Relaxed structures: amorphous SiO2/HfO2 with an oxide layer of 50% Al and 50% Sm

Each slab has the added oxide between SiO2 below and HfO2 above. Learned potentials melted, quenched and relaxed it. DFT then relaxed only its middle, for up to 12 steps.

A slab (Al4Hf24O108Si24Sm4), relaxed in r2SCAN:
164
Lattice="10.5 0 0 0 10.5 0 0 0 29" pbc="T T F"
O 6.747 2.186 5.544
O 5.884 4.93 5.457
O 7.482 9.965 5.61
O 4.007 6.961 5.742
O 6.456 7.503 5.755
O 4.28 2.982 5.907
O 2.395 1.121 6.026
O 2.08 8.963 5.95
Si 5.82 3.424 6.113
O 1.711 3.65 6.11
O 1.597 6.34 6.079
Si 5.43 6.338 6.185
Si 7.099 0.85 6.41
Si 2.645 7.499 6.432
Si 7.484 8.54 6.422
Si 2.865 2.581 6.547
O 9.919 5.189 6.529
O 8.898 7.745 6.468
Si 1.023 4.974 6.721
Si 1.762 10.338 6.78
O 0.201 0.15 7.11
O 5.765 0.5 7.31
O 8.332 1.097 7.43
Si 9.241 6.435 7.359
O 6.34 3.605 7.654
O 5.428 6.012 7.8
O 7.943 5.783 8.05
O 2.886 7.628 8.036
O 7.07 8.876 7.97
O 3.097 2.569 8.146
Si 9.657 0.679 8.24
O 2.472 10.2 8.224
O 1.308 4.886 8.323
Si 6.574 5.019 8.437
O 10.321 6.966 8.48
Si 6.027 9.979 8.56
O 10.076 2.051 9.035
Si 3.154 8.936 8.958
O 4.735 9.194 9.088
O 9.427 9.962 9.277
Si 0.475 5.724 9.398
O 6.666 0.334 9.788
Si 3.169 2.587 9.755
O 10.023 4.563 10.033
O 6.417 4.878 10.048
O 4.051 3.896 10.147
Si 0.104 3.032 10.248
O 1.695 2.975 10.27
O 3.741 1.253 10.402
O 2.495 8.766 10.435
O 1.453 6.324 10.524
Si 9.702 9.671 10.833
Si 5.207 4.45 11.078
O 10.354 8.218 11.09
Si 1.414 7.763 11.22
Si 7.065 0.519 11.334
O 0.293 0.186 11.382
O 8.257 9.845 11.616
O 7.67 1.932 11.819
O 10.26 2.636 11.784
O 4.669 5.739 11.927
Sm 3.666 10.325 12.072
O 5.622 3.382 12.221
O 5.94 0.137 12.394
Si 0.403 1.347 12.546
O 5.14 8.227 12.644
O 2.014 7.795 12.679
O 1.975 1.236 12.944
Si 7.019 2.944 12.952
O 7.901 4.266 13.135
Si 4.847 6.762 13.143
O 8.64 7.195 13.585
Sm 7.1 9.01 13.653
O 10.143 0.967 13.905
Al 7.803 5.711 14.015
O 6.087 6.329 14.205
Al 1.977 7.269 14.344
O 3.52 10.084 14.291
O 6.734 2.285 14.438
O 3.7 6.688 14.355
O 0.893 5.94 14.85
O 0.938 8.518 15.028
Sm 1.413 0.333 15.082
Hf 9.728 7.466 15.317
O 8.663 9.13 15.372
O 5.868 9.481 15.548
O 8.426 5.7 15.649
Si 4.359 10.073 15.664
O 5.019 4.179 15.868
O 1.924 2.561 15.953
Hf 4.868 6.05 16.067
O 4.347 1.179 16.157
Hf 1.457 4.472 16.195
Hf 5.986 2.438 16.272
O 3.4 9.226 16.633
O 2.964 5.918 16.696
O 10.233 4.477 17.209
O 6.272 7.081 17.295
Sm 7.645 9.273 17.295
O 9.23 7.388 17.41
O 6.729 0.878 17.499
O 1.406 0.376 17.605
O 7.031 3.945 17.578
Hf 8.442 5.462 17.654
Hf 2.791 1.977 17.83
O 1.475 7.673 17.889
O 2.105 3.939 18.058
O 4.71 2.613 18.284
Al 2.645 9.292 18.261
Al 2.799 6.412 18.467
O 3.738 0.263 18.777
O 4.452 5.552 18.829
O 3.74 7.934 18.89
O 9.466 9.487 18.968
O 9.791 2.341 19.053
Hf 5.625 0.719 19.188
Hf 0.414 3.995 19.228
Hf 5.819 4.047 19.224
Hf 5.57 7.345 19.229
Hf 0.034 7.655 19.179
Hf 0.185 0.585 19.27
O 9.633 5.698 19.328
O 6.429 9.263 19.43
O 1.76 2.149 19.705
O 6.942 5.781 19.651
O 1.674 5.857 19.742
O 6.721 2.311 19.843
O 1.509 9.348 19.754
O 0.405 0.548 21.362
O 5.656 0.546 21.364
O 0.401 4.036 21.372
O 5.652 4.035 21.366
O 0.403 7.534 21.361
O 5.654 7.536 21.359
O 2.93 0.539 21.553
O 8.18 0.542 21.56
O 2.926 4.035 21.566
O 8.177 4.039 21.569
O 2.926 7.532 21.55
O 8.177 7.54 21.557
Hf 7.062 5.788 21.848
Hf 1.814 9.286 21.839
Hf 7.064 9.29 21.847
Hf 1.81 2.286 21.852
Hf 7.061 2.289 21.854
Hf 1.809 5.783 21.851
Hf 4.396 0.535 22.943
Hf 9.649 0.539 22.947
Hf 4.397 4.033 22.949
Hf 4.394 7.533 22.938
Hf 9.646 7.539 22.944
Hf 9.645 4.038 22.955
O 0.438 2.285 23.326
O 5.685 2.287 23.323
O 0.436 5.79 23.323
O 5.685 5.787 23.315
O 0.437 9.29 23.306
O 5.685 9.287 23.311
O 3.246 2.281 23.378
O 8.498 2.288 23.382
O 3.247 5.788 23.375
O 8.496 5.794 23.377
O 3.247 9.283 23.364
O 8.498 9.289 23.375

A slab (Al4Hf24O108Si24Sm4), relaxed in r2SCAN:
164
Lattice="10.5 0 0 0 10.5 0 0 0 29" pbc="T T F"
O 0.84 8.941 5.211
O 9.098 7.178 5.454
O 5.346 7.885 5.53
O 3.725 9.862 5.474
O 8.989 4.465 5.716
O 6.382 10.398 5.665
O 1.665 0.791 5.778
O 8.192 1.866 5.871
O 2.261 3.598 5.942
O 4.191 5.452 5.907
O 6.791 5.821 5.931
Si 2.143 9.735 5.915
Si 9.937 8.491 5.99
Si 5.168 9.394 6.098
O 8.937 9.77 6.08
Si 8.383 5.905 6.2
Si 5.375 6.476 6.329
Si 7.77 0.373 6.379
Si 1.586 2.216 6.54
Si 9.028 3.075 6.568
O 0.037 2.566 6.746
Si 2.922 4.879 6.734
O 1.899 6.135 6.973
O 2.336 8.826 7.277
O 10.449 7.977 7.445
O 5.347 9.317 7.727
O 8.534 5.994 7.825
Si 1.474 7.513 7.753
O 2.355 1.893 7.927
O 5.153 6.781 7.926
O 7.542 0.557 7.974
O 8.458 3.424 8.066
O 3.437 4.273 8.165
Si 5.214 8.133 8.841
Si 8.52 4.809 8.936
Si 2.932 2.97 8.98
O 1.676 7.265 9.303
Si 7.038 10.235 9.348
O 6.699 8.605 9.471
O 9.912 4.645 9.773
O 4.108 2.428 9.935
O 1.657 3.31 9.874
O 5.692 0.377 10.004
O 4.124 7.979 9.982
O 7.495 5.424 10.077
O 2.978 0.129 10.26
O 8.23 0.015 10.414
O 0.34 10.231 10.449
Si 2.697 7.409 10.547
Si 4.322 0.965 10.62
Si 0.245 3.518 10.569
O 9.842 2.18 10.69
Si 9.607 0.606 11.021
Si 1.773 10.086 11.239
O 2.797 6.012 11.284
O 2.082 8.525 11.533
Si 7.756 5.888 11.631
O 6.786 2.053 11.979
O 9.168 6.632 11.951
O 0.707 3.998 12.052
O 4.442 0.987 12.245
O 7.932 4.425 12.356
O 6.625 6.734 12.392
Al 1.915 5.282 12.549
O 1.63 0.427 12.568
O 9.428 0.505 12.636
Hf 6.296 0.407 13.046
Si 6.905 3.301 12.969
O 5.622 9.03 13.135
Si 9.858 6.987 13.406
O 0.762 6.201 13.483
Sm 2.595 2.064 13.579
O 5.64 4.001 13.619
O 2.938 4.375 13.609
O 9.96 8.567 13.57
Si 5.866 7.511 13.651
Sm 9.785 4.023 13.97
O 4.593 6.639 14.046
Si 9.506 10.07 13.964
O 7.947 2.703 14.118
O 7.88 10.032 14.307
Al 4.39 4.96 14.413
O 9.015 6.185 14.577
O 5.894 1.436 14.675
O 0.883 2.882 14.776
O 6.748 7.614 15.087
O 10.335 0.046 15.249
O 3.191 1.806 15.688
Al 4.76 1.238 15.972
Hf 7.463 2.542 16.058
O 8.977 3.891 16.148
O 4.006 4.622 16.118
Hf 7.283 9.256 16.182
O 6.576 4.341 16.431
Hf 8.027 5.827 16.397
Sm 1.921 3.719 16.496
O 5.288 10.123 16.462
O 8.189 0.736 16.682
O 8.839 8.042 16.798
Hf 10.276 0.369 17.268
O 5.579 2.049 17.371
O 1.07 6.026 17.624
O 0.873 1.951 17.812
O 6.571 6.403 17.828
O 0.985 9.266 17.844
Hf 5.097 4.415 17.896
O 9.002 5.657 18.134
Hf 10.33 7.447 18.208
O 6.577 8.982 18.153
Hf 5.174 0.157 18.519
O 3.256 3.562 18.56
O 4.27 6.124 18.609
Al 5.34 7.54 18.635
O 9.231 10.241 18.849
O 4.091 8.823 18.888
O 3.393 0.732 19.159
Sm 2.304 5.644 19.468
Hf 2.204 9.425 19.531
Hf 1.962 2.227 19.555
O 6.33 4.325 19.639
Hf 7.611 5.878 19.605
Hf 7.851 9.272 19.74
O 8.948 7.563 19.752
O 1.188 7.648 19.938
O 6.37 0.288 20.056
O 1.043 3.893 20.14
O 6.326 7.461 20.143
O 1.07 0.468 20.152
O 7.542 9.244 21.75
O 2.295 2.245 21.759
O 7.544 2.256 21.75
O 7.547 5.742 21.75
O 2.297 5.751 21.757
O 2.293 9.247 21.758
O 5.018 2.249 21.945
O 10.27 2.25 21.945
O 5.021 5.748 21.943
O 10.273 5.75 21.95
O 5.016 9.249 21.946
O 10.267 9.249 21.944
Hf 0.887 0.499 22.241
Hf 6.133 0.499 22.233
Hf 0.89 3.999 22.241
Hf 6.141 3.999 22.236
Hf 0.889 7.5 22.243
Hf 6.136 7.499 22.233
Hf 3.555 2.247 23.341
Hf 8.802 2.248 23.334
Hf 3.557 5.747 23.339
Hf 8.802 5.746 23.336
Hf 3.552 9.247 23.341
Hf 8.8 9.247 23.334
O 2.261 0.497 23.712
O 7.51 0.5 23.698
O 2.266 4 23.711
O 7.513 4.001 23.711
O 2.263 7.5 23.714
O 7.511 7.496 23.702
O 4.703 0.499 23.765
O 9.95 0.498 23.762
O 4.708 3.998 23.763
O 9.955 3.997 23.765
O 4.706 7.497 23.762
O 9.952 7.5 23.766

A slab (Al4Hf24O108Si24Sm4), relaxed in r2SCAN:
164
Lattice="10.5 0 0 0 10.5 0 0 0 29" pbc="T T F"
O 9.739 0.756 5.27
O 1.187 9.284 5.4
O 9.006 8.667 5.598
O 8.738 3.546 5.697
O 8.251 6.157 5.682
Si 10.173 9.781 5.856
O 3.973 8.956 5.999
O 6.047 0.08 6.115
O 2.245 6.961 6.057
Si 9.345 2.083 6.181
O 5.645 2.652 6.207
O 3.972 4.904 6.206
O 6.487 8.022 6.268
Si 2.411 8.58 6.272
Si 8.047 7.609 6.395
Si 8.325 4.835 6.619
O 3.032 2.526 6.725
Si 5.438 9.182 6.675
O 0.265 2.458 6.847
Si 4.377 3.445 6.838
Si 6.451 1.424 6.919
O 8.058 1.578 7.041
Si 2.793 5.747 6.985
Si 1.647 2.975 7.479
O 1.712 4.614 7.457
O 6.914 4.845 7.465
O 10.213 9.863 7.477
O 9.506 5.06 7.731
O 2.159 9.079 7.808
O 8.411 7.379 8.004
O 3.34 6.514 8.298
O 5.422 9.258 8.318
O 4.755 3.789 8.399
O 0.404 7.352 8.401
Si 0.667 8.96 8.421
O 5.941 1.275 8.452
Si 9.608 6.411 8.63
Si 6.05 4.673 8.847
O 1.731 2.239 8.908
Si 5.721 10.463 9.364
O 5.566 6.036 9.508
Si 4.061 6.54 9.763
O 7.032 3.923 9.903
O 0.548 9.437 9.945
O 9.284 5.889 10.057
O 7.089 10.366 10.227
O 4.165 8.004 10.354
O 4.481 10.484 10.428
Si 1.548 2.476 10.544
O 3.407 5.736 11.033
O 1.698 0.988 11.118
O 2.845 3.275 11.113
O 0.309 3.135 11.331
Si 1.198 10.008 11.277
O 8.183 2.092 11.432
Si 7.511 3.578 11.398
Si 4.098 9.221 11.379
Si 8.774 6.282 11.52
Si 7.371 0.645 11.644
O 7.341 6.92 11.721
O 2.53 9.273 11.872
Si 2.976 4.565 12.046
O 8.656 4.647 12.044
O 9.908 7.294 12.02
O 6.035 1.136 12.339
O 6.257 3.84 12.354
O 8.109 10.019 12.544
O 0.243 9.833 12.561
Al 9.331 8.771 12.758
O 4.87 9.028 12.781
O 1.645 4.972 12.939
Hf 10.176 3.614 13.263
O 3.936 4.181 13.322
Sm 6.443 7.551 13.613
Si 5.544 4.194 13.745
Sm 5.467 0.404 14.248
O 8.682 7.978 14.188
O 8.56 2.931 14.296
O 1.566 7.436 14.25
Sm 1.806 9.587 14.258
O 0.739 2.353 14.45
O 10.276 5.254 14.439
O 5.949 5.588 14.374
Si 1.275 5.881 14.362
O 3.354 0.699 14.733
O 5.624 3.033 14.89
O 6.609 9.125 15.324
O 10.28 10.086 15.289
Sm 2.957 2.927 15.447
O 2.152 5.292 15.605
Al 0.109 1.285 15.76
Hf 8.504 8.949 15.869
Hf 7.621 2.771 15.954
O 6.521 1.115 16.168
O 1.619 1.476 16.714
O 9.162 1.56 16.726
O 8.462 7.35 17.089
O 3.335 4.068 17.448
O 8.04 4.194 17.408
Al 2.166 5.559 17.443
O 0.61 4.489 17.703
O 4.106 9.564 17.678
O 7.865 9.805 17.745
O 0.729 6.991 17.83
Hf 5.87 0.275 17.854
Hf 9.523 5.842 17.973
O 0.434 10.118 18.037
O 4.341 1.591 18.148
Hf 2.481 0.396 18.169
O 3.221 6.738 18.313
Al 9.124 0.564 18.385
O 7.168 1.574 18.694
O 6.022 7.21 19.018
Hf 3.943 3.329 19.172
Hf 4.248 8.101 19.152
Hf 7.619 8.306 19.223
Hf 0.454 8.492 19.218
O 9.568 2.028 19.282
Hf 0.653 3.24 19.297
Hf 7.702 3.33 19.275
O 2.192 1.897 19.428
O 9.294 7.167 19.519
O 5.823 4.071 19.632
O 9.382 4.559 19.709
O 2.349 9.369 19.658
O 5.942 9.704 19.674
O 2.322 4.461 19.81
O 9.268 9.754 19.769
O 0.581 3.234 21.375
O 4.106 3.235 21.377
O 7.594 3.232 21.38
O 0.596 8.485 21.373
O 4.116 8.486 21.37
O 7.606 8.483 21.375
O 0.597 0.512 21.566
O 4.101 0.514 21.564
O 7.6 0.514 21.573
O 0.598 5.76 21.573
O 4.104 5.761 21.573
O 7.6 5.763 21.579
Hf 5.851 4.648 21.866
Hf 9.346 4.647 21.863
Hf 2.349 4.654 21.857
Hf 2.35 9.903 21.85
Hf 5.852 9.899 21.854
Hf 9.347 9.898 21.856
Hf 0.593 1.985 22.958
Hf 4.098 1.984 22.958
Hf 7.596 1.985 22.965
Hf 0.602 7.237 22.959
Hf 4.107 7.239 22.958
Hf 7.604 7.239 22.965
O 2.34 3.284 23.325
O 5.845 3.282 23.343
O 9.339 3.282 23.341
O 2.357 8.537 23.322
O 5.857 8.535 23.333
O 9.352 8.534 23.336
O 2.347 0.844 23.376
O 5.843 0.839 23.381
O 9.348 0.839 23.383
O 2.353 6.097 23.382
O 5.851 6.093 23.39
O 9.355 6.092 23.387

A slab (Al4Hf24O108Si24Sm4), relaxed in r2SCAN:
164
Lattice="10.5 0 0 0 10.5 0 0 0 29" pbc="T T F"
O 0.157 7.94 5.426
O 8.508 2.124 5.458
O 2.84 7.321 5.508
O 8 7.351 5.469
O 0.565 1.267 5.613
O 2.162 9.77 5.622
O 5.884 2.443 5.698
O 5.411 6.386 5.673
O 3.276 1.653 5.829
O 7.429 4.682 5.826
O 9.048 9.944 5.824
Si 1.643 8.293 6.005
Si 9.534 1 6.091
Si 7.337 3.072 6.132
Si 6.974 6.236 6.145
Si 9.2 8.319 6.075
Si 1.981 0.748 6.238
Si 3.934 6.487 6.367
Si 4.66 1.943 6.647
O 3.195 5.057 6.593
O 4.979 0.571 7.463
O 1.437 8.235 7.602
O 9.583 1.3 7.695
O 7.467 2.858 7.74
O 4.41 3.12 7.737
O 7.012 6.582 7.746
O 9.196 7.953 7.678
O 4.149 7.168 7.809
O 1.915 0.639 7.883
Si 3.121 4.091 7.88
O 1.792 3.168 8.012
O 7.395 0.229 8.31
Si 8.22 1.629 8.498
Si 2.638 7.125 8.583
Si 5.835 0.018 8.716
Si 8.152 7.243 8.706
O 2.651 5.431 8.872
Si 1.863 1.843 8.975
O 5.308 9.086 9.25
O 9.115 6.254 9.606
O 3.176 1.878 9.863
O 7.511 8.12 9.884
O 5.613 0.998 10.001
O 0.593 1.831 9.973
O 8.515 2.137 9.995
O 2.562 7.821 9.994
Si 5.996 8.194 10.417
Si 9.883 2.616 10.71
O 10.196 4.201 10.7
O 5.333 6.726 10.678
Si 4.296 1.324 10.871
Si 9.416 5.589 11.049
O 3.686 0.079 11.72
O 3.351 5.035 11.687
Sm 2.084 8.915 11.776
O 6.068 8.96 11.844
O 4.633 2.459 11.948
O 8.101 5.287 11.893
Si 4.577 6.018 11.926
O 10.446 6.484 12.087
O 0.806 0.07 12.308
O 9.761 2.189 12.288
O 1.841 2.557 12.495
Al 2.409 4.156 12.85
O 5.673 5.113 12.834
O 4.024 7.273 12.828
Si 0.62 1.533 12.869
Al 5.13 3.446 13.255
Si 6.624 8.79 13.346
Al 7.415 5.642 13.447
O 7.634 10.042 13.594
Si 0.179 6.199 13.702
O 7.267 7.375 13.652
Sm 3.412 1.015 13.859
O 1.472 5.228 13.905
O 2.766 9.169 13.924
O 3.596 3.739 14.146
Si 3.9 8.097 14.248
O 5.668 2.17 14.305
O 9.366 5.445 14.275
O 5.325 9.005 14.405
O 0.931 1.439 14.499
O 0.404 7.501 14.656
Si 8.201 0.187 14.948
O 8.755 1.721 15.107
O 7.144 4.833 15.056
O 3.684 7.077 15.448
O 9.54 9.907 15.44
O 3.61 0.218 15.877
Al 8.666 5.227 15.867
Sm 3.187 5.055 15.956
O 7.041 0.203 16.061
Sm 6.723 2.733 16.053
Hf 0.001 1.324 16.228
Hf 10.426 8.347 16.404
Hf 5.214 10.101 16.617
O 9.254 6.592 16.839
O 1.28 2.632 17.019
O 8.846 3.853 16.983
O 5.052 4.264 17.073
O 5.687 8.174 17.194
O 0.794 10.212 17.213
O 5.385 1.578 17.526
O 1.478 7.802 17.742
O 8.861 8.796 17.827
O 2.158 4.928 18.133
O 9.134 1.492 18.212
O 4.422 9.944 18.57
Hf 1.882 2.986 18.808
O 7.447 5.352 18.758
Hf 8.646 6.964 18.798
Hf 8.711 3.458 18.886
Hf 5.404 4.592 18.936
Hf 1.846 9.768 18.92
O 4.335 6.242 19.044
Hf 5.173 8.08 18.994
O 2.538 1.101 19.128
Hf 1.858 6.538 19.227
Hf 8.7 10.272 19.15
Hf 5.095 1.203 19.365
O 6.873 0.342 19.474
O 10.393 6.382 19.51
O 6.814 3.048 19.614
O 3.896 3.217 19.603
O 0.069 3.287 19.666
O 7.108 8.124 19.701
O 3.101 8.276 19.724
O 0.047 9.284 19.736
O 1.755 4.668 21.312
O 5.253 4.675 21.309
O 8.754 4.669 21.307
O 1.756 9.916 21.311
O 5.254 9.924 21.308
O 8.751 9.92 21.308
O 1.753 2.139 21.504
O 5.253 2.147 21.502
O 8.754 2.142 21.504
O 1.753 7.389 21.505
O 5.253 7.397 21.508
O 8.754 7.392 21.498
Hf 0.004 3.256 21.793
Hf 3.502 3.26 21.793
Hf 7.004 3.26 21.791
Hf 0.004 8.505 21.79
Hf 3.502 8.508 21.795
Hf 7.004 8.511 21.791
Hf 1.753 0.67 22.895
Hf 5.253 0.674 22.892
Hf 8.752 0.671 22.893
Hf 1.753 5.92 22.897
Hf 5.253 5.923 22.896
Hf 8.753 5.922 22.891
O 0.003 1.817 23.323
O 3.502 1.819 23.319
O 7.002 1.821 23.317
O 0.003 4.626 23.265
O 3.504 4.627 23.268
O 7.004 4.628 23.264
O 0 7.068 23.319
O 3.501 7.069 23.323
O 7.006 7.07 23.318
O 0.002 9.876 23.262
O 3.504 9.877 23.268
O 7.003 9.878 23.266

A slab (Al4Hf24O108Si24Sm4), relaxed in r2SCAN:
164
Lattice="10.5 0 0 0 10.5 0 0 0 29" pbc="T T F"
O 2.934 7.616 5.107
O 2.021 5.082 5.261
O 2.283 10.496 5.475
O 10.009 3.853 5.626
O 4.697 5.555 5.665
Si 3.159 6.142 5.791
O 1.854 2.555 5.881
O 7.084 4.106 5.882
Si 2.674 8.983 5.989
Si 1.091 3.98 6.059
O 6.705 0.15 6.24
O 4.266 1.364 6.447
O 9.384 10.019 6.436
Si 2.622 1.268 6.459
Si 8.585 3.684 6.472
Si 6.032 5.204 6.555
O 4.204 9.258 6.566
Si 5.177 0.056 6.846
O 8.49 2.088 6.816
O 6.965 6.523 6.809
O 1.292 8.655 6.821
Si 8.154 0.487 6.967
O 9.471 7.399 7.039
Si 10.236 8.835 7.232
O 2.877 6.383 7.378
O 1.141 4.42 7.625
O 8.774 4.814 7.653
Si 8.352 6.4 7.671
O 2.164 1.002 8.019
O 5.543 4.683 8.029
Si 2.068 5.465 8.442
O 5.476 10.496 8.409
O 8.065 0.122 8.545
O 10.206 9.215 8.812
O 4.183 2.477 9.098
O 0.952 6.519 9.121
Si 4.58 4.068 9.234
O 8.675 6.87 9.213
Si 3.004 1.353 9.363
O 3.115 4.775 9.393
Si 10.19 7.524 9.484
O 3.427 10.35 9.829
Si 5.002 10.039 9.903
Si 8.647 0.692 9.99
O 10.146 1.337 10.072
O 5.458 8.551 10.34
O 2.069 1.878 10.542
O 5.267 4.467 10.596
O 7.8 1.884 10.742
O 8.641 9.885 10.941
O 10.255 7.734 11.066
O 5.435 0.474 11.174
Si 0.786 1.188 11.243
Si 9.859 9.141 11.721
O 0.705 10.094 11.691
O 6.372 6.565 11.834
Si 5.617 7.998 11.887
Si 5.864 5.015 11.995
O 7.157 4.072 12.136
Si 7.689 2.565 12.229
Si 5.778 0.242 12.739
O 0.754 1.849 12.691
O 4.298 7.937 12.73
O 6.585 9.239 12.704
O 6.689 1.546 13.109
O 4.856 4.811 13.221
O 9.433 8.988 13.232
O 8.895 2.724 13.261
Sm 0.402 3.813 13.809
O 4.658 0.141 13.879
O 10.382 5.962 13.973
Al 7.861 9.077 14.256
Sm 0.259 0.176 14.371
O 3.581 2.446 14.361
Al 4.623 3.806 14.633
O 8.185 7.367 14.716
O 8.533 0.07 14.902
Si 3.708 0.962 14.994
Sm 4.476 7.701 14.995
O 2.352 0.127 15.098
Si 9.72 6.85 15.085
O 6.371 9.054 15.306
Sm 7.922 2.145 15.425
O 10.343 2.24 15.457
O 6.089 3.481 15.579
O 1.369 4.29 15.733
O 5.97 6.259 15.843
O 10.466 8.146 15.781
O 3.921 4.679 15.993
O 2.757 7.119 16.251
Al 7.491 6.82 16.374
O 4.42 1.05 16.498
O 9.131 6.027 16.483
Al 0.735 2.976 16.82
O 4.529 8.812 17.13
Hf 5.539 4.67 17.218
Hf 2.369 5.285 17.153
Hf 6.386 9.573 17.229
O 7.282 0.813 17.258
O 7.928 8.281 17.296
O 8.377 3.154 17.562
O 2.432 3.06 17.796
Hf 9.93 8.128 17.776
O 0.28 4.351 18.004
O 1.256 6.809 18.012
Hf 2.892 8.254 18.043
O 0.312 1.798 18.107
O 6.965 5.882 18.157
O 4.292 6.055 18.237
Hf 3.763 1.638 18.333
O 9.781 10.047 18.291
O 2.445 10.218 18.309
Hf 8.765 1.328 18.544
Hf 8.764 4.852 18.578
O 5.154 3.245 18.701
O 9.361 6.769 19.115
O 6.124 8.934 19.258
O 0.799 8.462 19.545
Hf 0.998 3.19 19.638
Hf 5.539 6.964 19.7
Hf 0.85 10.461 19.656
O 2.218 4.904 19.843
O 7.716 0.559 19.989
O 2.28 1.567 19.965
Hf 0.723 6.391 19.952
O 3.522 7.841 19.959
O 4.757 1.107 20.05
O 7.673 4.086 20.148
O 10.073 1.57 20.319
O 10.089 4.672 20.317
Hf 5.908 3.315 20.848
Hf 6.012 10.242 20.916
O 5.008 5.384 20.954
O 7.407 6.701 21.217
O 1.899 9.909 21.55
O 5.426 8.1 21.551
O 1.534 3.264 21.675
O 1.753 6.524 21.69
O 9.91 9.883 21.673
Hf 3.11 1.272 21.812
O 6.726 1.847 21.825
Hf 8.749 4.952 21.929
O 9.796 6.742 21.927
Hf 8.716 1.129 21.964
O 4.159 3.091 21.964
Hf 3.053 4.885 21.989
Hf 3.341 8.309 21.998
O 9.405 3.048 22.169
O 4.337 10.233 22.236
Hf 8.412 8.252 22.335
O 7.409 10.045 22.332
O 6.84 4.465 22.709
Hf 5.967 6.329 22.788
O 3.971 6.475 23.05
Hf 0.717 9.982 23.262
Hf 0.541 3.097 23.369
Hf 0.656 6.635 23.388
O 1.929 1.314 23.475
O 2.01 8.36 23.628
O 9.925 1.132 23.657
O 1.922 4.739 23.698
O 9.946 4.923 23.709
O 7.242 7.455 23.74
O 9.983 8.392 23.813

A slab (Al4Hf24O108Si24Sm4), relaxed in r2SCAN:
164
Lattice="10.5 0 0 0 10.5 0 0 0 29" pbc="T T F"
O 0.076 7.246 5.162
O 2.615 6.814 5.338
O 3.907 4.44 5.742
O 7.717 6.801 5.691
O 5.443 2.107 5.829
O 1.752 9.341 5.804
O 6.523 4.466 5.879
Si 1.427 7.761 5.913
O 3.986 0.092 5.988
O 5.176 6.732 5.98
Si 9.23 7.217 6.091
Si 3.738 6.014 6.17
O 6.92 10.473 6.174
Si 5.208 3.607 6.306
O 9.103 8.836 6.277
Si 6.545 5.991 6.447
Si 5.449 0.635 6.508
Si 2.524 10.424 6.735
Si 8.323 10.082 6.945
O 1.488 1.186 6.961
O 9.348 0.839 7.147
O 9.539 5.99 7.135
O 10.342 3.313 7.175
O 1.266 7.563 7.53
Si 0.108 1.765 7.656
O 3.376 6.123 7.755
O 5.057 3.62 7.922
Si 10.142 4.735 7.956
O 5.37 0.556 8.127
O 6.45 5.825 8.098
O 2.964 9.984 8.254
O 7.96 9.428 8.371
Si 2.001 6.512 8.526
O 1.083 5.178 8.566
O 8.942 4.235 8.937
Si 5.653 4.68 8.985
Si 4.172 0.146 9.133
O 0.525 1.656 9.224
Si 7.04 9.441 9.793
O 4.335 4.97 9.874
O 5.351 9.746 9.962
O 2.102 6.932 10.097
O 3.255 0.988 10.169
O 6.771 4.657 10.168
Si 1.739 1.775 10.293
O 2.31 3.286 10.316
Si 8.179 3.805 10.303
O 7.239 7.943 10.402
O 7.237 2.423 10.654
O 7.8 10.409 10.884
Si 3.569 4.085 10.954
O 9.348 3.688 11.366
O 4.604 2.984 11.63
O 1.196 1.26 11.697
Si 1.954 6.441 11.664
O 5.11 7.551 11.782
Si 6.215 2.626 11.915
Si 6.712 7.657 11.917
O 2.884 5.124 11.979
O 0.434 6.174 12.16
Si 7.436 0 12.502
O 6.142 1.123 12.614
O 7.336 6.334 12.573
O 2.565 7.609 12.619
O 6.75 3.75 12.919
O 7.098 8.952 12.86
Sm 3.156 0.845 12.995
Si 4.163 7.941 13.008
Sm 10.05 2.451 13.074
O 4.212 9.499 13.276
O 8.573 0.616 13.515
Si 7.398 5.085 13.602
O 9.006 4.756 13.722
Si 10.431 5.622 13.659
O 1.585 2.147 14.083
O 0.982 4.476 14.097
O 4.579 6.909 14.121
O 3.967 2.335 14.643
O 1.925 10.256 14.589
O 10.298 6.82 14.702
Al 2.403 3.569 14.866
O 6.77 5.364 15.047
Sm 1.46 8.21 15.219
O 9.728 1.945 15.485
O 6.912 2.842 15.537
Al 8.609 0.537 15.562
O 6.868 0.023 15.714
Hf 1.041 1.072 15.716
O 3.294 4.905 15.659
Al 4.304 6.376 15.736
Hf 5.437 1.664 15.77
O 10.104 9.885 15.905
O 3.496 7.869 16.291
O 1.795 3.01 16.535
Hf 6.872 4.392 16.816
O 8.481 5.652 17.205
O 5.087 5.751 17.215
O 5.039 2.984 17.317
O 1.852 0.342 17.44
O 4.858 0.35 17.38
Sm 10.265 4.164 17.36
O 8.516 0.438 17.527
O 1.312 8.362 17.528
Hf 6.699 9.68 17.641
O 8.228 3.215 17.707
Hf 3.193 4.218 17.696
O 1.616 5.531 17.918
Hf 3.273 9.154 17.896
O 8.167 8.326 18.013
Hf 10 9.269 17.973
O 5.289 8.387 18.22
O 10.405 2.444 18.868
O 3.112 2.6 19.017
Hf 8.601 6.464 19.018
Hf 1.539 1.369 19.146
Hf 4.959 1.62 19.1
Hf 8.368 1.781 19.081
Hf 4.914 6.597 19.108
Al 1.421 6.907 19.08
O 3.052 7.665 19.235
O 10.288 7.663 19.265
O 6.693 0.104 19.419
O 6.72 5.68 19.443
O 6.58 2.623 19.508
O 3.63 5.094 19.473
O 9.986 5.118 19.481
O 10.369 10.46 19.511
O 3.289 0.015 19.551
O 1.496 6.434 21.149
O 8.489 6.428 21.147
O 1.492 1.187 21.169
O 4.983 1.186 21.168
O 8.489 1.182 21.166
O 4.979 6.434 21.151
O 8.491 9.155 21.345
O 1.491 3.904 21.361
O 4.991 3.905 21.361
O 8.49 3.9 21.352
O 1.494 9.158 21.351
O 4.989 9.159 21.351
Hf 3.24 5.022 21.64
Hf 6.741 5.016 21.635
Hf 10.241 5.015 21.635
Hf 3.241 10.278 21.649
Hf 6.741 10.272 21.644
Hf 10.242 10.272 21.644
Hf 1.493 7.682 22.736
Hf 4.989 7.683 22.737
Hf 8.491 7.681 22.731
Hf 1.49 2.435 22.756
Hf 4.99 2.435 22.755
Hf 8.491 2.433 22.752
O 3.24 1.139 23.131
O 6.741 1.137 23.121
O 10.24 1.135 23.124
O 3.239 6.389 23.115
O 6.739 6.387 23.102
O 10.242 6.385 23.103
O 3.241 3.584 23.174
O 6.744 3.581 23.174
O 10.237 3.58 23.173
O 3.241 8.832 23.168
O 6.743 8.828 23.163
O 10.239 8.825 23.161
